Relaxed surfaces of BTa4Ga (Cmcm)

Miller indices refer to the conventional cell with roughly a = 3.2 Å, b = 34.9 Å, c = 3.2 Å. A slab's termination, or an adsorbate's site, needn't be the most stable one. Unless it was free, the lattice is the bulk crystal's, which may come from another functional.

A (010) slab (2 B, 2 Ga and 8 Ta atoms), relaxed in r2SCAN with the first 5 atoms held:
12
Lattice="3.2713 0 0 0 3.3527 0 0 0 29.9797" pbc="T T F"
Ta 2.453 1.676 12.259
Ga 0.818 0 13.726
Ta 2.453 1.676 15.155
Ta 0.818 0 16.852
B 2.453 1.676 17.604
Ta 0.818 0 7.561
Ta 2.453 1.676 9.007
Ta 0.818 0 10.647
B 0.818 1.676 18.668
Ta 2.453 0 19.376
Ta 0.818 1.676 21.117
Ga 2.453 0 22.362

A (1 11 0) slab (10 B, 10 Ga and 40 Ta atoms), relaxed in r2SCAN:
60
Lattice="3.2713 0 0 0 24.7754 0 0 0 24.6363" pbc="T T F"
Ga 0.818 6.945 7.576
Ta 2.453 4.711 7.698
Ga 2.453 20.248 7.697
Ta 2.453 0.062 7.834
Ta 0.818 2.437 7.797
B 0.818 14.077 7.797
Ta 2.453 9.215 7.918
Ta 0.818 18.105 7.875
Ta 0.818 22.526 7.944
Ta 0.818 11.592 7.962
B 2.453 13.387 8.214
Ta 2.453 15.789 8.204
B 0.818 16.571 9.787
Ta 2.453 7.307 9.905
Ta 0.818 0.283 10.033
Ta 2.453 2.632 10.042
Ta 0.818 4.971 9.958
Ta 0.818 20.668 9.971
Ga 0.818 9.491 10.094
Ta 2.453 11.706 10.137
Ta 0.818 14.141 10.135
Ga 2.453 22.828 10.092
Ta 2.453 18.28 10.263
B 2.453 15.872 10.577
B 0.818 19.056 11.923
Ta 0.818 16.642 12.244
Ta 0.818 23.188 12.229
Ga 2.453 0.631 12.273
Ta 0.818 2.854 12.324
Ta 2.453 5.178 12.347
Ta 0.818 7.477 12.29
Ta 2.453 9.801 12.313
Ga 0.818 12.024 12.363
Ta 2.453 14.242 12.407
Ta 2.453 20.789 12.392
B 2.453 18.374 12.713
B 0.818 21.558 14.06
Ta 0.818 19.15 14.373
Ta 0.818 0.949 14.499
Ga 2.453 3.164 14.542
Ga 0.818 14.603 14.545
Ta 2.453 23.289 14.501
Ta 0.818 10.023 14.594
Ta 2.453 12.372 14.604
Ta 0.818 5.348 14.731
Ta 2.453 7.684 14.679
Ta 2.453 16.763 14.666
B 2.453 20.859 14.849
Ta 0.818 21.641 16.432
B 0.818 24.043 16.422
Ta 2.453 1.063 16.674
Ta 0.818 3.44 16.718
Ta 2.453 14.904 16.692
Ta 2.453 10.217 16.839
Ta 0.818 12.593 16.803
Ta 2.453 19.325 16.761
B 2.453 23.353 16.839
Ta 0.818 7.944 16.939
Ga 0.818 17.182 16.94
Ga 2.453 5.71 17.06
